Relaxed structures from a DFT study of S at the coincidence interface of Mo(110) with bcc Ta(110)

They can include metastable forms and reference structures, such as a clean host or a free molecule. Learned potentials proposed many of the starting structures, and made any amorphous part.

A periodic cell (Mo54STa32), relaxed in r2SCAN with the first 17 atoms held:
87
Lattice="8.1857 0 0 -2.7286 7.7175 0 -0.6268 1.2572 22.9193" pbc="T T T"
Ta 3.364 1.287 19.558
Ta 6.138 2.074 19.581
Ta 0.764 3.126 19.567
Ta 3.575 4.18 19.581
Ta -1.836 4.964 19.558
Ta 0.819 6.128 19.581
Ta 3.491 6.987 19.611
Ta -2.021 7.843 19.581
Mo 5.173 5.881 21.932
Mo 1.683 8.348 21.932
Mo 3.439 3.192 22.01
Mo 6.141 3.328 22.01
Mo -0.281 5.822 22.01
Mo 2.494 5.797 21.977
Mo -1.053 8.415 22.01
Mo 4.36 8.436 21.977
Mo 0.693 3.268 22.154
Mo 3.216 0.736 1.303
Mo 0.448 0.761 1.322
Mo 5.922 0.764 1.317
Mo 2.268 3.332 1.314
Mo 4.985 3.343 1.323
Mo -0.501 3.366 1.306
Mo -1.375 5.919 1.323
Mo 1.37 5.895 1.319
Mo 4.091 5.907 1.289
Mo 1.383 2.078 3.527
Mo 4.112 2.082 3.53
Mo 6.839 2.078 3.536
Mo 0.475 4.652 3.532
Mo 3.201 4.652 3.54
Mo 5.924 4.656 3.535
Mo -0.437 7.221 3.532
Mo 2.297 7.22 3.531
Mo 5.019 7.224 3.542
Mo 0.497 0.827 5.774
Mo 3.229 0.828 5.77
Mo 5.955 0.829 5.774
Mo -0.41 3.401 5.769
Mo 2.318 3.402 5.775
Mo 5.046 3.399 5.769
Mo -1.319 5.974 5.769
Mo 1.409 5.973 5.773
Mo 4.135 5.975 5.768
Mo 1.428 2.142 8.015
Mo 4.154 2.137 7.989
Mo 6.878 2.138 7.996
Mo 0.525 4.722 7.994
Mo 3.246 4.704 7.998
Mo 5.978 4.719 8
Mo -0.384 7.295 7.98
Mo 2.34 7.285 8.015
Mo 5.074 7.296 7.995
Mo 0.559 0.87 10.218
Mo 3.278 0.897 10.221
Mo 5.988 0.921 10.229
Mo -0.305 3.425 10.201
Mo 2.397 3.46 10.228
Mo 5.108 3.483 10.227
Mo -1.284 6.019 10.217
Mo 1.429 6.042 10.219
Mo 4.128 6.079 10.199
S 6.021 4.768 12.148
Ta 7.035 2.301 12.513
Ta 0.498 4.712 12.478
Ta 3.35 4.906 12.514
Ta 5.076 7.261 12.472
Ta 1.584 2.164 12.585
Ta 4.307 2.35 12.607
Ta -0.39 7.284 12.596
Ta 2.309 7.441 12.58
Ta 6.12 4.905 14.635
Ta 3.364 1.042 14.973
Ta 6.046 1.9 15.045
Ta 0.514 3.104 15.034
Ta 3.324 3.863 15.049
Ta 0.783 5.957 14.983
Ta 3.559 6.734 15.025
Ta -2.047 7.928 14.983
Ta -0.682 4.046 17.24
Ta 4.88 5.909 17.24
Ta 7.527 1.112 17.286
Ta 2.042 2.114 17.306
Ta 4.812 3.049 17.302
Ta 2.088 5.013 17.291
Ta -0.637 6.935 17.288
Ta 2.08 7.879 17.289

A periodic cell (Mo54STa32), relaxed in r2SCAN with the first 17 atoms held:
87
Lattice="8.1857 0 0 -2.7286 7.7175 0 -0.6268 1.2572 22.9193" pbc="T T T"
Ta 3.364 1.287 19.558
Ta 6.138 2.074 19.581
Ta 0.764 3.126 19.567
Ta 3.575 4.18 19.581
Ta -1.836 4.964 19.558
Ta 0.819 6.128 19.581
Ta 3.491 6.987 19.611
Ta -2.021 7.843 19.581
Mo 5.173 5.881 21.932
Mo 1.683 8.348 21.932
Mo 3.439 3.192 22.01
Mo 6.141 3.328 22.01
Mo -0.281 5.822 22.01
Mo 2.494 5.797 21.977
Mo -1.053 8.415 22.01
Mo 4.36 8.436 21.977
Mo 0.693 3.268 22.154
Mo 0.418 0.72 1.315
Mo 3.185 0.688 1.298
Mo 5.892 0.714 1.316
Mo -0.534 3.322 1.302
Mo 2.235 3.286 1.314
Mo 4.951 3.3 1.325
Mo 1.339 5.848 1.319
Mo -1.416 5.877 1.321
Mo 4.056 5.863 1.282
Mo 1.329 2.002 3.528
Mo 4.058 2.005 3.518
Mo 6.782 2.001 3.521
Mo 0.416 4.58 3.518
Mo 3.142 4.572 3.55
Mo 5.87 4.576 3.538
Mo -0.492 7.144 3.515
Mo 2.238 7.148 3.538
Mo 4.968 7.153 3.552
Mo 3.152 0.71 5.74
Mo -0.499 3.294 5.738
Mo 4.055 5.861 5.749
Mo 0.41 0.712 5.753
Mo 5.882 0.72 5.762
Mo 2.238 3.294 5.751
Mo 4.955 3.282 5.76
Mo -1.401 5.873 5.763
Mo 1.327 5.851 5.76
Mo 4.042 1.997 7.974
Mo 6.787 2.001 7.981
Mo 0.417 4.575 7.976
Mo 3.167 4.604 7.97
Mo 5.889 4.565 7.98
Mo 4.943 7.113 7.965
Mo -0.496 7.159 7.966
Mo 2.219 7.158 7.972
S 1.321 2.013 8.211
Mo 0.435 0.7 10.168
Mo 3.16 0.704 10.195
Mo 5.885 0.707 10.182
Mo -0.495 3.285 10.191
Mo 2.225 3.287 10.169
Mo 4.96 3.293 10.194
Mo -1.41 5.864 10.176
Mo 1.303 5.861 10.182
Mo 4.04 5.864 10.192
Mo 5.798 4.462 12.423
Ta 6.895 1.928 12.475
Ta 1.41 1.991 12.524
Ta 4.112 2.093 12.463
Ta 0.286 4.554 12.498
Ta 3.042 4.664 12.493
Ta 4.988 7.009 12.498
Ta 2.194 7.231 12.521
Ta -0.508 7.128 12.568
Ta -1.847 5.191 14.924
Ta 3.399 1.09 14.965
Ta 6.07 2.183 15.029
Ta 0.719 3.165 15.024
Ta 3.596 3.974 15.039
Ta 0.913 5.981 14.963
Ta 3.552 6.938 15.019
Ta -2.06 8.055 14.962
Ta 7.551 1.196 17.285
Ta 2.095 2.159 17.29
Ta 4.862 3.116 17.264
Ta -0.575 4.094 17.265
Ta 2.166 5.056 17.292
Ta 4.894 6.022 17.266
Ta -0.595 6.981 17.272
Ta 2.113 7.931 17.278

A periodic cell (Mo55STa32), relaxed in r2SCAN with the first 17 atoms held:
88
Lattice="8.1857 0 0 -2.7286 7.7175 0 -0.6268 1.2572 22.9193" pbc="T T T"
Ta 3.364 1.287 19.558
Ta 6.138 2.074 19.581
Ta 0.764 3.126 19.567
Ta 3.575 4.18 19.581
Ta -1.836 4.964 19.558
Ta 0.819 6.128 19.581
Ta 3.491 6.987 19.611
Ta -2.021 7.843 19.581
Mo 5.173 5.881 21.932
Mo 1.683 8.348 21.932
Mo 3.439 3.192 22.01
Mo 6.141 3.328 22.01
Mo -0.281 5.822 22.01
Mo 2.494 5.797 21.977
Mo -1.053 8.415 22.01
Mo 4.36 8.436 21.977
Mo 0.693 3.268 22.154
Mo 0.421 0.715 1.291
Mo 3.187 0.686 1.277
Mo 5.894 0.713 1.287
Mo -0.528 3.318 1.28
Mo 2.241 3.286 1.291
Mo 4.957 3.294 1.295
Mo 1.339 5.849 1.29
Mo -1.41 5.869 1.292
Mo 4.061 5.86 1.267
Mo 1.335 1.999 3.48
Mo 4.063 2.001 3.482
Mo 6.789 1.997 3.485
Mo 0.426 4.572 3.483
Mo 3.153 4.571 3.487
Mo 5.875 4.573 3.485
Mo -0.486 7.142 3.48
Mo 2.248 7.138 3.484
Mo 4.971 7.144 3.492
Mo 0.421 0.707 5.699
Mo 3.158 0.707 5.694
Mo 5.882 0.709 5.703
Mo -0.483 3.279 5.702
Mo 2.245 3.279 5.706
Mo 4.972 3.278 5.701
Mo -1.391 5.852 5.697
Mo 1.341 5.854 5.696
Mo 4.063 5.853 5.699
Mo 1.336 1.991 7.917
Mo 4.065 1.987 7.906
Mo 6.794 1.981 7.917
Mo 0.426 4.565 7.905
Mo 3.146 4.556 7.912
Mo 5.885 4.559 7.894
Mo 2.252 7.132 7.915
Mo 4.984 7.139 7.897
Mo -0.467 7.156 7.872
Mo -1.369 5.904 10.034
Mo 0.438 0.667 10.135
Mo 3.155 0.692 10.097
Mo 5.903 0.672 10.121
Mo -0.435 3.216 10.105
Mo 2.23 3.266 10.112
Mo 4.962 3.273 10.116
Mo 1.315 5.841 10.12
Mo 4.009 5.851 10.091
S 6.3 4.447 11.725
Ta 4.054 1.979 12.298
Ta 3.034 4.632 12.415
Ta 5.053 6.842 12.434
Ta 6.88 1.798 12.493
Ta 1.365 1.943 12.469
Ta 0.356 4.545 12.478
Ta -0.439 7.147 12.539
Ta 2.246 7.173 12.451
Mo 5.222 3.807 13.591
Ta 3.442 1.162 14.942
Ta -2.008 8.051 14.928
Ta 0.613 3.123 15.022
Ta 0.908 6.047 14.95
Ta 3.567 6.894 14.974
Ta -1.777 5.297 15.141
Ta 6.185 2.06 15.198
Ta 3.283 4.045 15.218
Ta 7.593 1.165 17.335
Ta 2.096 2.149 17.292
Ta 4.859 3.142 17.328
Ta -0.576 4.089 17.331
Ta 4.861 6.03 17.315
Ta -0.594 6.997 17.276
Ta 2.107 7.942 17.27
Ta 2.105 5.098 17.362

A slab (Mo54STa32), relaxed in r2SCAN with the first 17 atoms held:
87
Lattice="8.1857 0 0 -2.7286 7.7175 0 0 0 35.09" pbc="T T F"
Ta 0.708 0.125 13.314
Ta 3.364 1.287 13.292
Ta 6.138 2.074 13.314
Ta 0.764 3.126 13.301
Ta 3.575 4.18 13.314
Ta 6.35 4.964 13.292
Ta 0.819 6.128 13.314
Ta 3.491 6.987 13.344
Mo 4.412 0.63 15.666
Mo 1.676 0.697 15.743
Mo 7.089 0.718 15.71
Mo 3.439 3.192 15.743
Mo 6.141 3.328 15.743
Mo -0.281 5.822 15.743
Mo 2.494 5.797 15.71
Mo 5.173 5.881 15.666
Mo 0.693 3.268 15.888
S 6.222 5.042 4.849
Ta 4.849 0.231 6.479
Ta 7.596 1.193 6.537
Ta 2.161 2.13 6.481
Ta 4.873 3.129 6.451
Ta -0.511 4.023 6.486
Ta 2.133 5.038 6.539
Ta 4.773 6.074 6.483
Ta -0.603 6.958 6.452
Ta 0.772 0.208 8.699
Ta 3.492 1.19 8.69
Ta 6.215 2.149 8.699
Ta 0.796 3.098 8.739
Ta 3.512 4.083 8.702
Ta 6.234 5.04 8.702
Ta 0.768 6.022 8.701
Ta 3.473 6.993 8.731
Ta 4.837 0.243 11.013
Ta 7.58 1.178 11.001
Ta 2.131 2.155 11.028
Ta 4.874 3.128 11.014
Ta -0.581 4.072 11.02
Ta 2.137 5.062 11.009
Ta 4.873 6.006 11.009
Ta -0.604 6.962 11.012
Mo 3.43 7.12 17.941
Mo 2.557 1.949 17.951
Mo -0.209 1.976 17.964
Mo 5.262 1.974 17.96
Mo 1.61 4.548 17.96
Mo -1.161 4.577 17.955
Mo 4.326 4.554 17.968
Mo -2.038 7.133 17.963
Mo 0.708 7.109 17.964
Mo 1.609 0.689 20.173
Mo 4.343 0.687 20.177
Mo 7.067 0.692 20.183
Mo 0.701 3.263 20.173
Mo 3.43 3.265 20.173
Mo 6.156 3.261 20.176
Mo -0.207 5.838 20.174
Mo 2.519 5.836 20.183
Mo 5.242 5.839 20.179
Mo -0.211 1.975 22.412
Mo 2.52 1.976 22.409
Mo 5.246 1.978 22.41
Mo 4.34 4.55 22.41
Mo -1.119 4.55 22.41
Mo 1.611 4.551 22.412
Mo -2.028 7.12 22.41
Mo 0.699 7.124 22.41
Mo 3.429 7.122 22.41
Mo 1.611 0.691 24.651
Mo 4.339 0.69 24.652
Mo 7.068 0.692 24.653
Mo 0.7 3.263 24.653
Mo 3.429 3.262 24.651
Mo 6.157 3.264 24.651
Mo -0.21 5.836 24.652
Mo 2.518 5.834 24.652
Mo 5.247 5.836 24.653
Mo -0.209 1.978 26.769
Mo 2.523 1.975 26.772
Mo 5.247 1.977 26.773
Mo 1.609 4.549 26.769
Mo 4.339 4.549 26.773
Mo -1.122 4.551 26.773
Mo -2.028 7.122 26.773
Mo 0.7 7.122 26.773
Mo 3.428 7.122 26.773

A slab (Mo54STa32), relaxed in r2SCAN with the first 17 atoms held:
87
Lattice="8.1857 0 0 -2.7286 7.7175 0 0 0 35.09" pbc="T T F"
Ta 0.708 0.125 13.314
Ta 3.364 1.287 13.292
Ta 6.138 2.074 13.314
Ta 0.764 3.126 13.301
Ta 3.575 4.18 13.314
Ta 6.35 4.964 13.292
Ta 0.819 6.128 13.314
Ta 3.491 6.987 13.344
Mo 4.412 0.63 15.666
Mo 1.676 0.697 15.743
Mo 7.089 0.718 15.71
Mo 3.439 3.192 15.743
Mo 6.141 3.328 15.743
Mo -0.281 5.822 15.743
Mo 2.494 5.797 15.71
Mo 5.173 5.881 15.666
Mo 0.693 3.268 15.888
Ta 4.871 0.216 6.508
Ta 7.596 1.196 6.508
Ta 2.141 2.147 6.511
Ta 4.862 3.118 6.507
Ta -0.602 4.088 6.507
Ta 2.13 5.037 6.51
Ta 4.853 6.018 6.505
Ta -0.597 6.977 6.507
Ta 0.762 0.217 8.708
Ta 3.49 1.193 8.711
Ta 6.221 2.144 8.707
Ta 0.769 3.117 8.717
Ta 3.501 4.091 8.711
Ta 6.233 5.042 8.707
Ta 0.776 6.018 8.709
Ta 3.498 6.976 8.706
Ta 4.849 0.234 11.01
Ta 7.581 1.182 11.013
Ta 2.122 2.16 11.03
Ta 4.867 3.118 11.015
Ta -0.585 4.075 11.018
Ta 2.135 5.059 11.021
Ta 4.873 6.005 11.006
Ta -0.598 6.973 11.014
Mo 2.558 1.948 17.95
Mo 3.429 7.121 17.941
Mo -0.211 1.977 17.967
Mo 5.263 1.973 17.96
Mo 1.609 4.548 17.96
Mo -1.16 4.576 17.954
Mo 4.326 4.554 17.969
Mo -2.039 7.132 17.962
Mo 0.709 7.108 17.966
Mo 1.608 0.688 20.173
Mo 4.339 0.687 20.177
Mo 7.068 0.691 20.184
Mo 0.702 3.26 20.173
Mo 3.428 3.263 20.172
Mo 6.154 3.262 20.18
Mo -0.21 5.839 20.174
Mo 2.52 5.834 20.187
Mo 5.243 5.839 20.177
Mo -0.209 1.972 22.418
Mo 2.52 1.976 22.411
Mo 5.255 1.972 22.405
Mo -1.111 4.543 22.405
Mo 4.339 4.549 22.42
Mo 1.601 4.557 22.407
Mo -2.029 7.119 22.411
Mo 0.696 7.125 22.415
Mo 3.418 7.127 22.405
Mo 3.442 3.284 24.605
Mo 5.231 5.814 24.607
Mo 1.61 0.691 24.651
Mo 4.329 0.7 24.67
Mo 7.076 0.681 24.669
Mo 6.176 3.248 24.657
Mo 0.712 3.257 24.669
Mo -0.225 5.841 24.668
Mo 2.497 5.848 24.658
Mo 4.338 4.548 26.73
Mo 5.27 1.97 26.773
Mo 2.573 2.051 26.798
Mo -1.108 4.529 26.771
Mo 1.593 4.571 26.768
Mo -2.082 7.045 26.799
Mo 3.404 7.129 26.774
Mo -0.179 1.957 26.851
Mo 0.669 7.142 26.853
S 1.603 0.694 28.5

A slab (Mo54STa32), relaxed in r2SCAN with the first 17 atoms held:
87
Lattice="8.1857 0 0 -2.7286 7.7175 0 0 0 35.09" pbc="T T F"
Ta 0.708 0.125 13.314
Ta 3.364 1.287 13.292
Ta 6.138 2.074 13.314
Ta 0.764 3.126 13.301
Ta 3.575 4.18 13.314
Ta 6.35 4.964 13.292
Ta 0.819 6.128 13.314
Ta 3.491 6.987 13.344
Mo 4.412 0.63 15.666
Mo 1.676 0.697 15.743
Mo 7.089 0.718 15.71
Mo 3.439 3.192 15.743
Mo 6.141 3.328 15.743
Mo -0.281 5.822 15.743
Mo 2.494 5.797 15.71
Mo 5.173 5.881 15.666
Mo 0.693 3.268 15.888
Ta 4.87 0.215 6.508
Ta 7.596 1.195 6.508
Ta 2.14 2.146 6.512
Ta 4.862 3.117 6.508
Ta -0.602 4.087 6.508
Ta 2.13 5.037 6.511
Ta 4.852 6.017 6.505
Ta -0.597 6.976 6.507
Ta 0.761 0.216 8.708
Ta 3.49 1.193 8.711
Ta 6.221 2.143 8.707
Ta 0.769 3.117 8.717
Ta 3.501 4.09 8.711
Ta 6.233 5.042 8.707
Ta 0.776 6.018 8.709
Ta 3.498 6.975 8.706
Ta 4.849 0.234 11.01
Ta 7.581 1.181 11.013
Ta 2.121 2.161 11.03
Ta 4.866 3.118 11.015
Ta -0.585 4.075 11.018
Ta 2.135 5.059 11.021
Ta 4.873 6.005 11.006
Ta -0.598 6.973 11.014
Mo 3.428 7.121 17.943
Mo 2.557 1.948 17.951
Mo -0.211 1.976 17.964
Mo 5.263 1.973 17.96
Mo 1.609 4.548 17.96
Mo -1.161 4.576 17.956
Mo 4.325 4.554 17.968
Mo -2.038 7.132 17.963
Mo 0.708 7.107 17.963
Mo 1.607 0.686 20.171
Mo 4.341 0.687 20.18
Mo 7.067 0.689 20.183
Mo 0.702 3.26 20.176
Mo 3.43 3.265 20.171
Mo 6.154 3.262 20.175
Mo -0.21 5.837 20.173
Mo 2.521 5.835 20.182
Mo 5.242 5.837 20.178
Mo -0.221 1.98 22.406
Mo 2.519 1.975 22.418
Mo 5.255 1.97 22.404
Mo 4.338 4.548 22.41
Mo -1.122 4.55 22.414
Mo 1.6 4.556 22.406
Mo -2.028 7.119 22.41
Mo 0.708 7.117 22.404
Mo 3.43 7.119 22.414
Mo 1.624 0.711 24.604
Mo 3.413 3.239 24.604
Mo 4.358 0.674 24.657
Mo 7.08 0.686 24.668
Mo 0.679 3.277 24.657
Mo 6.143 3.268 24.667
Mo -0.221 5.846 24.668
Mo 2.526 5.822 24.668
Mo 5.246 5.835 24.652
Mo 2.521 1.974 26.728
Mo -0.225 1.998 26.767
Mo 5.262 1.954 26.77
Mo 4.285 4.473 26.798
Mo 1.586 4.554 26.768
Mo 0.721 7.113 26.771
Mo -1.978 7.197 26.799
Mo -1.151 4.569 26.853
Mo 3.456 7.1 26.853
S 5.246 5.835 28.5
